Relaxed structures from a DFT study of these cases:
- an N dangling bond (backed by three Ga) with S in place of the N near the interface of SiO2 on the polar faces of GaN
- an N dangling bond (backed by three Ga) near the interface of SiO2 on the polar faces of GaN

They can include metastable forms and reference structures, such as a clean host or a free molecule. Learned potentials proposed many of the starting structures, and made any amorphous part.

A periodic cell (Ga79H5N74O73SSi33, charge +1, net moment 1 μB), relaxed in r2SCAN:
265
Lattice="11.4786 0 0 -0.4415 11.4701 0 0.483 -0.349 25.1699" pbc="T T T"
S 10.7 9.572 0.361
N 8.432 7.187 0.512
N 2.378 8.826 0.452
N 4.567 11.131 0.641
N 9.39 4.209 0.703
N 6.248 4.885 0.748
N 3.233 5.728 0.737
N 0.15 6.447 0.726
N 5.427 8.007 0.706
N 1.922 0.487 0.835
N 1.027 3.452 0.848
N 7.681 10.39 0.829
N 10.301 1.226 0.881
N 7.195 1.945 0.899
N 4.124 2.735 0.993
Ga 4.108 9.345 1.249
Ga 8.002 5.432 1.273
Ga 1.899 7.066 1.279
Ga 10.222 7.603 1.277
Ga 7.21 8.564 1.321
Ga 1.171 10.111 1.321
Ga 6.736 0.14 1.39
Ga 3.724 0.909 1.394
Ga 8.972 2.465 1.429
Ga 11.144 4.714 1.364
Ga 5.005 6.205 1.387
Ga 0.564 1.69 1.484
Ga 5.885 3.202 1.536
Ga 2.768 3.997 1.455
Ga 9.373 10.973 1.509
N 10.253 7.761 3.25
N 4.103 9.321 3.245
N 11.154 4.72 3.326
N 8.06 5.498 3.266
N 4.992 6.258 3.329
N 1.905 7.048 3.266
N 7.197 8.544 3.281
N 1.04 10.074 3.276
N 6.752 0.13 3.353
N 3.679 0.897 3.36
N 0.584 1.676 3.412
N 8.954 2.444 3.387
N 2.769 3.98 3.388
N 9.414 10.855 3.418
N 5.872 3.197 3.451
Ga 0.132 6.515 3.913
Ga 8.502 7.262 3.947
Ga 5.424 8.051 3.933
Ga 2.359 8.813 3.944
Ga 10.748 9.542 3.915
Ga 1.911 0.383 3.977
Ga 10.291 1.182 4.03
Ga 7.196 1.906 4.016
Ga 4.09 2.687 4.019
Ga 1.003 3.469 4.002
Ga 9.379 4.244 3.968
Ga 6.32 5 3.994
Ga 3.222 5.772 3.96
Ga 7.629 10.319 3.979
Ga 4.549 11.084 3.977
N 1.896 0.38 5.928
N 1.001 3.459 5.939
N 9.377 4.244 5.922
N 6.309 5.002 5.942
N 3.233 5.762 5.912
N 0.132 6.519 5.888
N 8.509 7.276 5.909
N 5.431 8.048 5.908
N 2.354 8.827 5.907
N 10.752 9.556 5.882
N 7.639 10.322 5.932
N 4.55 11.09 5.939
N 10.29 1.163 5.974
N 7.18 1.915 5.953
N 4.082 2.693 5.969
Ga 8.944 2.451 6.545
Ga 11.152 4.728 6.537
Ga 1.91 7.037 6.51
Ga 10.275 7.793 6.533
Ga 9.42 10.816 6.543
Ga 6.762 0.129 6.577
Ga 3.654 0.89 6.564
Ga 0.597 1.669 6.576
Ga 5.865 3.215 6.565
Ga 2.755 3.992 6.562
Ga 8.06 5.508 6.6
Ga 4.99 6.271 6.581
Ga 7.193 8.547 6.579
Ga 4.119 9.31 6.58
Ga 1.014 10.079 6.577
N 1.932 7.043 8.449
N 6.77 0.132 8.533
N 3.646 0.895 8.516
N 0.611 1.664 8.533
N 8.927 2.449 8.472
N 5.85 3.222 8.512
N 2.72 4.006 8.512
N 11.147 4.711 8.488
N 10.268 7.795 8.493
N 7.202 8.551 8.543
N 9.44 10.805 8.495
N 8.038 5.503 8.565
N 4.991 6.267 8.552
N 4.132 9.31 8.556
N 1.018 10.089 8.558
Ga 10.271 1.166 9.024
Ga 0.158 6.518 8.999
Ga 7.171 1.941 9.139
Ga 4.058 2.719 9.064
Ga 9.375 4.213 9.139
Ga 2.341 8.8 9.143
Ga 4.552 11.127 9.133
Ga 1.911 0.393 9.24
Ga 0.978 3.45 9.196
Ga 6.271 4.977 9.247
Ga 3.218 5.767 9.171
Ga 8.516 7.279 9.203
Ga 5.466 8.025 9.217
Ga 10.749 9.541 9.213
Ga 7.681 10.336 9.173
N 10.236 1.179 10.899
N 3.991 2.755 10.949
N 0.228 6.522 10.874
N 7.131 1.951 11.085
N 9.364 4.201 11.078
N 3.23 5.763 11.121
N 2.381 8.804 11.101
N 7.746 10.36 11.12
N 4.54 11.149 11.113
N 0.904 3.426 11.232
N 8.516 7.263 11.178
N 5.489 8.047 11.235
N 1.934 0.406 11.296
N 6.221 4.95 11.257
N 10.793 9.484 11.252
Ga 4.142 9.344 11.501
Ga 11.106 4.839 11.622
Ga 6.807 0.155 11.708
Ga 0.43 1.56 11.731
Ga 8.925 2.409 11.676
Ga 5.729 3.113 11.731
Ga 1.9 7.012 11.741
Ga 10.346 7.6 11.684
Ga 9.537 10.904 11.688
Ga 3.756 1.041 11.752
Ga 2.726 3.984 11.777
Ga 8.022 5.445 11.772
Ga 7.279 8.612 11.891
Ga 1.09 10.039 11.925
Ga 4.937 6.267 11.97
O 10.649 6.053 13.066
O 10.972 0.334 13.191
O 4.891 2.028 13.194
H 2.761 3.945 13.311
H 1.688 6.933 13.277
O 8.928 1.972 13.434
O 6.203 11.274 13.44
O 8.192 5.308 13.558
O 7.416 8.91 13.684
O 1.433 9.742 13.667
O 4.815 6.366 13.789
Si 9.611 5.577 14.249
Si 9.821 0.917 14.261
Si 7.081 10.33 14.403
O 8.508 11.095 14.732
Si 4.965 2.412 14.8
O 6.053 3.633 14.856
O 10.15 4.233 14.937
O 3.126 8.044 14.863
Si 2.373 9.48 14.936
O 3.554 10.609 14.915
Si 3.918 6.652 15.105
O 2.797 5.457 15.248
O 3.503 2.893 15.298
O 9.63 6.817 15.285
O 10.564 1.666 15.481
O 5.433 1.179 15.717
O 0.977 3.47 15.658
O 6.103 10.214 15.702
Si 10.886 3.195 15.931
Si 2.483 4.001 15.897
Si 4.737 11.057 15.946
O 7.351 5.855 16.013
Si 6.77 4.321 16.147
O 1.545 9.562 16.304
Si 8.508 6.948 16.433
O 4.738 6.763 16.533
O 8.186 8.529 16.635
O 7.906 3.309 16.678
O 10.496 9.886 16.824
O 5.611 4.435 17.281
O 4.213 10.786 17.446
O 10.345 3.365 17.463
O 2.632 4.125 17.473
Si 0.477 9.578 17.493
Si 9.02 9.66 17.467
O 8.102 10.98 17.649
Si 5.244 5.917 17.854
O 9.092 6.473 17.863
Si 8.81 3.209 18.032
O 0.467 8.13 18.242
O 0.901 10.755 18.541
O 6.575 6.423 18.677
O 8.562 1.821 18.798
Si 2.713 4.853 18.895
O 4.038 5.796 18.917
Si 4.862 -0.183 18.972
Si 7.997 0.319 18.96
O 9.375 9.21 18.989
O 6.404 0.274 19.101
O 8.334 4.36 19.078
Si 8.111 5.968 19.055
O 3.971 1.153 19.216
O 1.411 5.774 19.16
Si 0.954 7.282 19.538
O 2.842 3.628 19.917
O 4.02 10.046 19.957
Si 1.193 -0.185 20.076
O 2.261 8.027 20.122
Si 3.121 2.08 20.249
O 1.661 1.348 20.309
Si 9.413 10.109 20.349
O 8.132 11.087 20.31
O 8.581 6.611 20.452
O 10.688 11.087 20.494
O 11.217 7.151 20.628
Si 2.876 9.325 20.867
O 1.673 10.392 21.054
Si 9.752 7.369 21.279
O 9.431 8.947 21.458
O 4.011 2.216 21.591
O 3.318 8.796 22.339
O 5.257 0.037 22.381
Si 4.827 1.533 22.784
O 9.656 6.776 22.814
O 6.091 2.26 23.509
O 4.937 4.466 23.517
O 11.074 4.63 23.537
O 1.25 7.627 23.495
O 5.673 8.97 23.467
O 9.792 2.272 23.606
O 8.383 4.465 23.645
O 2.342 4.988 23.586
O 6.959 6.568 23.644
O 1.116 1.086 23.705
Si 2.449 8.657 23.725
O 9.764 10.754 23.655
O 7.687 -0.234 23.819
O 4.265 6.899 23.826
O 2.003 10.225 23.819
Ga 5.512 10.709 23.828
O 3.679 1.218 23.947
Ga 0.804 5.903 23.924
Si 8.521 7.05 23.93
O 8.285 8.64 23.851
Si 9.81 3.804 24.043
Ga 6.63 4.019 23.957
Ga 10.841 0.905 24.065
Si 3.783 5.359 24.112
Si 5.729 7.553 24.109
Si 2.384 0.298 24.238
Si 8.378 10.195 24.207
H 7.642 1.56 25.042
H 1.535 3.074 24.993
H 4.65 2.394 25.146

A periodic cell (Ga79H5N74O73SSi33, charge +2), relaxed in r2SCAN:
265
Lattice="11.4786 0 0 -0.4415 11.4701 0 0.483 -0.349 25.1699" pbc="T T T"
N 2.377 8.824 0.449
S 10.698 9.569 0.357
N 8.43 7.179 0.511
N 4.569 11.13 0.635
N 9.389 4.205 0.703
N 6.247 4.883 0.745
N 3.232 5.726 0.733
N 0.149 6.446 0.719
N 5.426 8.005 0.701
N 1.922 0.486 0.831
N 1.027 3.451 0.844
N 7.68 10.385 0.832
N 10.301 1.223 0.881
N 7.195 1.942 0.897
N 4.123 2.733 0.988
Ga 4.108 9.343 1.242
Ga 8.001 5.426 1.271
Ga 1.898 7.063 1.272
Ga 10.216 7.594 1.272
Ga 7.208 8.558 1.317
Ga 1.174 10.113 1.314
Ga 6.735 0.138 1.389
Ga 3.725 0.908 1.387
Ga 8.972 2.461 1.427
Ga 2.768 3.996 1.449
Ga 11.142 4.711 1.357
Ga 5.004 6.203 1.383
Ga 0.565 1.689 1.479
Ga 5.884 3.2 1.531
Ga 9.371 10.971 1.509
N 10.251 7.759 3.245
N 4.102 9.319 3.241
N 11.153 4.718 3.322
N 8.059 5.495 3.266
N 4.99 6.256 3.326
N 1.904 7.046 3.261
N 7.196 8.54 3.279
N 1.038 10.072 3.27
N 6.75 0.128 3.352
N 3.678 0.895 3.356
N 0.582 1.674 3.409
N 8.953 2.442 3.387
N 5.871 3.195 3.448
N 2.768 3.978 3.384
N 9.413 10.852 3.417
Ga 0.133 6.512 3.91
Ga 8.501 7.26 3.945
Ga 5.422 8.048 3.931
Ga 2.359 8.81 3.939
Ga 10.748 9.538 3.914
Ga 1.91 0.381 3.973
Ga 10.291 1.179 4.029
Ga 7.194 1.904 4.015
Ga 4.088 2.684 4.016
Ga 1.004 3.467 3.999
Ga 9.379 4.241 3.966
Ga 6.319 4.997 3.992
Ga 3.221 5.769 3.957
Ga 7.628 10.315 3.978
Ga 4.547 11.082 3.975
N 1.892 0.381 5.926
N 0.998 3.46 5.936
N 9.374 4.245 5.921
N 6.306 5.003 5.94
N 3.23 5.763 5.909
N 0.129 6.52 5.885
N 8.506 7.277 5.908
N 5.428 8.049 5.906
N 2.35 8.828 5.902
N 10.749 9.556 5.88
N 7.635 10.322 5.931
N 4.546 11.091 5.936
N 10.287 1.164 5.973
N 7.176 1.916 5.952
N 4.078 2.695 5.966
Ga 8.939 2.452 6.545
Ga 11.149 4.73 6.538
Ga 1.907 7.039 6.511
Ga 10.271 7.794 6.535
Ga 9.416 10.817 6.544
Ga 6.756 0.129 6.577
Ga 3.65 0.892 6.564
Ga 0.593 1.672 6.577
Ga 5.861 3.216 6.564
Ga 2.751 3.994 6.563
Ga 8.055 5.509 6.601
Ga 4.986 6.274 6.581
Ga 7.188 8.548 6.58
Ga 4.114 9.312 6.581
Ga 1.01 10.081 6.579
N 1.928 7.045 8.447
N 6.765 0.134 8.532
N 3.639 0.897 8.515
N 0.605 1.667 8.532
N 8.921 2.451 8.471
N 5.843 3.224 8.511
N 2.713 4.009 8.513
N 11.142 4.714 8.487
N 4.987 6.269 8.549
N 10.264 7.796 8.493
N 7.197 8.552 8.543
N 9.436 10.806 8.493
N 8.033 5.505 8.564
N 4.127 9.311 8.554
N 1.014 10.089 8.559
Ga 10.268 1.166 9.026
Ga 0.157 6.518 9.006
Ga 7.165 1.941 9.14
Ga 4.053 2.718 9.068
Ga 9.372 4.214 9.142
Ga 4.546 11.127 9.137
Ga 1.906 0.395 9.246
Ga 0.972 3.45 9.202
Ga 6.265 4.978 9.25
Ga 3.215 5.768 9.178
Ga 8.513 7.28 9.207
Ga 5.46 8.026 9.221
Ga 2.338 8.8 9.151
Ga 10.745 9.541 9.22
Ga 7.677 10.336 9.176
N 10.226 1.184 10.899
N 0.221 6.528 10.876
N 3.977 2.764 10.952
N 7.121 1.956 11.084
N 9.357 4.205 11.078
N 3.22 5.771 11.12
N 2.375 8.806 11.104
N 7.739 10.364 11.12
N 4.53 11.155 11.112
N 0.89 3.431 11.235
N 8.509 7.267 11.177
N 5.481 8.052 11.235
N 1.925 0.411 11.296
N 6.212 4.954 11.257
N 10.784 9.488 11.254
Ga 4.133 9.35 11.511
Ga 11.096 4.85 11.631
Ga 6.797 0.161 11.711
Ga 0.417 1.563 11.742
Ga 8.915 2.414 11.681
Ga 5.719 3.119 11.74
Ga 10.34 7.603 11.697
Ga 9.528 10.909 11.695
Ga 3.747 1.048 11.761
Ga 2.715 3.996 11.781
Ga 8.012 5.452 11.779
Ga 1.89 7.017 11.768
Ga 7.269 8.615 11.896
Ga 1.082 10.044 11.931
Ga 4.925 6.275 11.974
O 10.629 6.063 13.065
O 10.966 0.344 13.189
O 4.887 2.03 13.191
H 2.734 3.958 13.317
H 1.663 6.935 13.292
O 8.915 1.971 13.433
O 6.194 11.265 13.437
O 8.182 5.306 13.56
O 7.412 8.909 13.684
O 1.427 9.751 13.669
O 4.805 6.38 13.789
Si 9.812 0.922 14.266
Si 9.599 5.58 14.257
Si 7.075 10.328 14.408
O 8.503 11.095 14.724
Si 4.958 2.416 14.802
O 6.042 3.64 14.855
O 10.147 4.234 14.928
O 3.113 8.049 14.872
Si 2.366 9.488 14.942
O 3.552 10.611 14.91
Si 3.907 6.658 15.11
O 2.792 5.455 15.239
O 3.491 2.891 15.287
O 9.62 6.82 15.289
O 10.555 1.671 15.482
O 5.429 1.181 15.713
O 0.969 3.472 15.662
O 6.097 10.216 15.704
Si 10.877 3.2 15.934
Si 2.476 4 15.896
Si 4.73 11.06 15.946
O 7.342 5.858 16.013
Si 6.761 4.325 16.15
O 1.536 9.581 16.306
Si 8.498 6.952 16.439
O 4.727 6.763 16.536
O 8.177 8.533 16.637
O 7.898 3.312 16.676
O 10.485 9.892 16.825
O 5.601 4.437 17.282
O 4.203 10.789 17.444
O 10.334 3.373 17.463
O 2.636 4.133 17.469
Si 0.466 9.587 17.495
Si 9.011 9.663 17.471
O 8.091 10.982 17.651
Si 5.235 5.918 17.859
O 9.082 6.477 17.868
Si 8.8 3.212 18.033
O 0.463 8.136 18.238
O 0.886 10.76 18.549
O 6.565 6.426 18.68
O 8.554 1.824 18.798
Si 2.704 4.857 18.895
O 4.029 5.798 18.923
Si 4.854 -0.178 18.969
Si 7.987 0.323 18.962
O 9.37 9.213 18.993
O 6.394 0.28 19.102
O 8.321 4.362 19.079
Si 8.101 5.969 19.059
O 3.958 1.156 19.213
O 1.4 5.777 19.155
Si 0.945 7.285 19.533
O 2.825 3.628 19.914
O 4.012 10.051 19.956
Si 1.181 -0.184 20.084
O 2.254 8.025 20.121
Si 3.109 2.081 20.245
O 1.652 1.348 20.322
O 8.122 11.091 20.313
Si 9.402 10.111 20.352
O 8.572 6.61 20.457
O 10.678 11.088 20.511
O 11.21 7.158 20.626
Si 2.868 9.327 20.857
O 1.664 10.389 21.059
Si 9.745 7.373 21.275
O 9.415 8.948 21.464
O 4.006 2.219 21.587
O 3.317 8.796 22.334
O 5.268 0.044 22.375
Si 4.823 1.538 22.775
O 9.661 6.774 22.813
O 6.086 2.264 23.507
O 4.936 4.463 23.514
O 11.078 4.614 23.537
O 1.248 7.625 23.493
O 5.667 8.97 23.463
O 9.777 2.261 23.614
O 8.387 4.469 23.647
O 2.34 4.984 23.583
O 6.955 6.558 23.641
O 1.114 1.086 23.706
Si 2.448 8.656 23.718
O 9.776 10.734 23.675
O 7.697 -0.24 23.811
O 4.263 6.896 23.82
O 1.999 10.221 23.819
Ga 5.518 10.711 23.82
O 3.68 1.211 23.941
Ga 0.8 5.898 23.91
Si 8.52 7.036 23.925
O 8.275 8.627 23.86
Si 9.809 3.797 24.041
Ga 6.633 4.027 23.95
Ga 10.839 0.901 24.06
Si 3.781 5.356 24.105
Si 5.729 7.549 24.101
Si 2.383 0.296 24.231
Si 8.377 10.181 24.21
H 7.647 1.557 25.04
H 1.535 3.072 24.989
H 4.652 2.393 25.14

A periodic cell (Ga79H5N74O73SSi33, charge +3, net moment 1 μB), relaxed in r2SCAN:
265
Lattice="11.4786 0 0 -0.4415 11.4701 0 0.483 -0.349 25.1699" pbc="T T T"
S 10.725 9.581 0.349
N 2.406 8.826 0.408
N 8.484 7.213 0.518
N 4.583 11.147 0.617
N 9.431 4.231 0.702
N 3.283 5.728 0.734
N 0.195 6.444 0.717
N 5.456 8.032 0.688
N 1.935 0.489 0.819
N 1.06 3.455 0.845
N 6.313 4.968 0.779
N 7.701 10.41 0.813
N 10.316 1.234 0.866
N 7.222 1.978 0.866
N 4.158 2.752 0.941
Ga 4.124 9.365 1.234
Ga 8.081 5.469 1.323
Ga 1.935 7.072 1.267
Ga 10.284 7.622 1.282
Ga 7.245 8.591 1.32
Ga 1.191 10.11 1.314
Ga 6.758 0.17 1.366
Ga 3.741 0.929 1.368
Ga 9.002 2.482 1.425
Ga 11.187 4.721 1.378
Ga 5.029 6.253 1.423
Ga 0.577 1.697 1.476
Ga 5.916 3.239 1.486
Ga 2.798 3.997 1.458
Ga 9.397 10.982 1.499
N 10.29 7.774 3.249
N 4.13 9.339 3.227
N 6.778 0.156 3.328
N 3.705 0.922 3.332
N 11.187 4.735 3.331
N 8.102 5.52 3.284
N 5.02 6.283 3.343
N 1.939 7.063 3.253
N 7.228 8.562 3.273
N 1.073 10.087 3.265
N 0.607 1.69 3.401
N 8.983 2.465 3.379
N 5.901 3.226 3.408
N 2.801 3.995 3.382
N 9.44 10.871 3.406
Ga 0.166 6.531 3.915
Ga 5.456 8.079 3.93
Ga 2.389 8.828 3.935
Ga 10.776 9.56 3.903
Ga 1.939 0.403 3.958
Ga 10.316 1.198 4.021
Ga 7.22 1.933 3.996
Ga 4.127 2.706 4.001
Ga 1.033 3.479 3.998
Ga 9.416 4.257 3.977
Ga 6.353 5.016 3.989
Ga 3.247 5.789 3.962
Ga 8.538 7.289 3.95
Ga 7.655 10.345 3.965
Ga 4.576 11.11 3.951
N 1.922 0.404 5.912
N 7.205 1.941 5.937
N 1.027 3.476 5.934
N 9.405 4.262 5.927
N 6.34 5.02 5.934
N 3.259 5.783 5.913
N 0.163 6.537 5.893
N 8.536 7.296 5.909
N 5.463 8.07 5.899
N 2.381 8.844 5.904
N 10.775 9.576 5.872
N 7.664 10.345 5.919
N 4.577 11.115 5.916
N 10.315 1.184 5.968
N 4.115 2.714 5.953
Ga 3.68 0.913 6.541
Ga 8.968 2.469 6.54
Ga 2.781 4.005 6.545
Ga 11.179 4.744 6.534
Ga 1.937 7.055 6.512
Ga 10.302 7.814 6.52
Ga 4.152 9.337 6.549
Ga 1.036 10.105 6.546
Ga 9.444 10.839 6.529
Ga 6.789 0.155 6.555
Ga 0.621 1.688 6.564
Ga 5.894 3.235 6.558
Ga 8.088 5.525 6.595
Ga 5.023 6.291 6.56
Ga 7.224 8.572 6.566
N 6.799 0.158 8.514
N 3.667 0.918 8.499
N 0.633 1.689 8.531
N 8.951 2.468 8.473
N 5.876 3.247 8.512
N 2.745 4.02 8.496
N 11.168 4.731 8.492
N 5.026 6.289 8.538
N 1.954 7.064 8.475
N 10.29 7.815 8.486
N 7.231 8.575 8.535
N 4.17 9.34 8.53
N 1.035 10.119 8.538
N 9.463 10.829 8.487
N 8.063 5.52 8.569
Ga 10.294 1.187 9.018
Ga 4.082 2.738 9.05
Ga 0.157 6.533 8.98
Ga 7.195 1.961 9.13
Ga 9.398 4.228 9.14
Ga 3.269 5.762 9.125
Ga 2.381 8.86 9.066
Ga 4.583 11.161 9.1
Ga 1.933 0.419 9.209
Ga 1.003 3.476 9.185
Ga 6.297 5 9.24
Ga 8.539 7.298 9.188
Ga 5.495 8.049 9.185
Ga 10.765 9.563 9.188
Ga 7.703 10.361 9.159
N 10.262 1.2 10.904
N 4.005 2.782 10.935
N 0.225 6.541 10.895
N 7.145 1.971 11.085
N 9.382 4.217 11.09
N 3.257 5.777 11.117
N 2.419 8.863 11.069
N 7.764 10.382 11.111
N 4.561 11.184 11.075
N 0.929 3.454 11.225
N 8.538 7.272 11.168
N 5.511 8.071 11.212
N 10.807 9.495 11.231
N 1.952 0.417 11.311
N 6.218 4.986 11.29
Ga 1.948 7.068 11.351
Ga 4.197 9.392 11.475
Ga 11.119 4.84 11.65
Ga 6.825 0.175 11.708
Ga 3.778 1.064 11.72
Ga 0.457 1.594 11.693
Ga 8.94 2.42 11.68
Ga 5.74 3.13 11.714
Ga 10.344 7.631 11.698
Ga 9.55 10.92 11.682
Ga 2.741 3.986 11.796
Ga 8.038 5.463 11.773
Ga 7.307 8.628 11.863
Ga 1.081 10.059 11.884
Ga 4.943 6.33 11.954
O 10.694 6.061 13.108
O 10.936 0.264 13.21
O 4.89 2.001 13.174
H 2.825 3.974 13.317
O 8.888 1.914 13.422
O 6.134 11.148 13.403
O 8.206 5.328 13.56
O 1.439 9.468 13.589
O 7.447 8.849 13.666
O 4.544 6.718 13.76
Si 9.778 0.863 14.259
Si 9.625 5.565 14.265
Si 7.055 10.254 14.379
O 8.436 11.067 14.745
Si 4.936 2.336 14.784
O 5.987 3.591 14.89
O 10.141 4.196 14.93
O 3.566 10.371 14.878
Si 2.214 9.518 14.964
Si 3.879 6.537 15.193
O 3.464 2.76 15.31
O 2.814 5.326 15.261
O 9.619 6.77 15.342
O 2.696 7.857 15.367
O 10.516 1.615 15.481
O 5.388 1.057 15.647
O 0.944 3.392 15.671
O 6.069 10.095 15.674
Si 10.842 3.138 15.931
Si 2.458 3.864 15.918
Si 4.722 10.946 15.921
O 7.322 5.772 16.04
H 2.089 7.585 16.082
Si 6.741 4.242 16.185
O 1.344 9.8 16.252
Si 8.469 6.878 16.467
O 4.725 6.688 16.568
O 7.868 3.216 16.689
O 8.08 8.441 16.664
O 10.321 9.883 16.791
O 5.583 4.361 17.323
O 4.147 10.727 17.41
O 10.308 3.313 17.464
O 2.621 4.052 17.482
Si 0.293 9.639 17.475
Si 8.864 9.619 17.472
O 7.899 10.901 17.656
Si 5.227 5.83 17.917
O 9.056 6.421 17.902
Si 8.781 3.133 18.043
O 0.466 8.129 18.085
O 0.696 10.756 18.565
O 6.545 6.347 18.731
O 8.536 1.742 18.802
Si 4.734 -0.151 18.921
Si 2.635 4.829 18.884
O 3.987 5.737 18.938
Si 7.857 0.288 18.963
O 1.357 5.807 19.043
O 9.308 9.207 18.983
O 6.258 0.361 19.078
O 3.776 1.158 19.086
O 8.299 4.284 19.085
Si 8.091 5.891 19.094
Si 0.899 7.311 19.443
O 2.666 3.623 19.931
O 3.901 10.113 19.946
O 2.198 8.058 20.037
Si 1.023 -0.201 20.109
Si 2.938 2.054 20.163
O 1.487 1.335 20.279
O 7.956 11.017 20.306
Si 9.272 10.088 20.359
O 8.565 6.518 20.496
O 11.159 7.215 20.522
O 10.527 11.084 20.55
Si 2.78 9.339 20.841
O 1.545 10.373 21.045
Si 9.724 7.359 21.261
O 9.302 8.909 21.445
O 3.847 2.109 21.494
O 5.323 0.043 22.344
O 3.267 8.796 22.296
Si 4.683 1.465 22.667
O 9.726 6.814 22.817
O 5.964 2.326 23.278
O 5.641 8.955 23.419
O 11.163 4.585 23.518
O 1.267 7.584 23.469
O 9.773 2.278 23.624
O 5.021 4.321 23.584
O 8.509 4.549 23.601
O 2.415 4.925 23.579
O 9.756 10.745 23.618
O 1.097 1.094 23.689
O 7.009 6.531 23.663
Si 2.413 8.665 23.697
O 7.677 -0.227 23.813
O 4.383 6.782 23.754
O 1.958 10.222 23.787
Ga 5.514 10.693 23.825
O 3.653 1.181 23.904
Ga 0.874 5.864 23.927
Si 8.604 7.071 23.948
O 8.236 8.634 23.854
Ga 6.769 4.496 24.011
Ga 10.823 0.895 24.05
Si 9.883 3.808 24.05
Si 3.843 5.292 24.126
Si 5.758 7.565 24.104
Si 2.343 0.286 24.232
Si 8.379 10.204 24.192
H 7.717 1.595 25.011
H 1.559 3.084 24.99
H 4.663 2.426 25.095
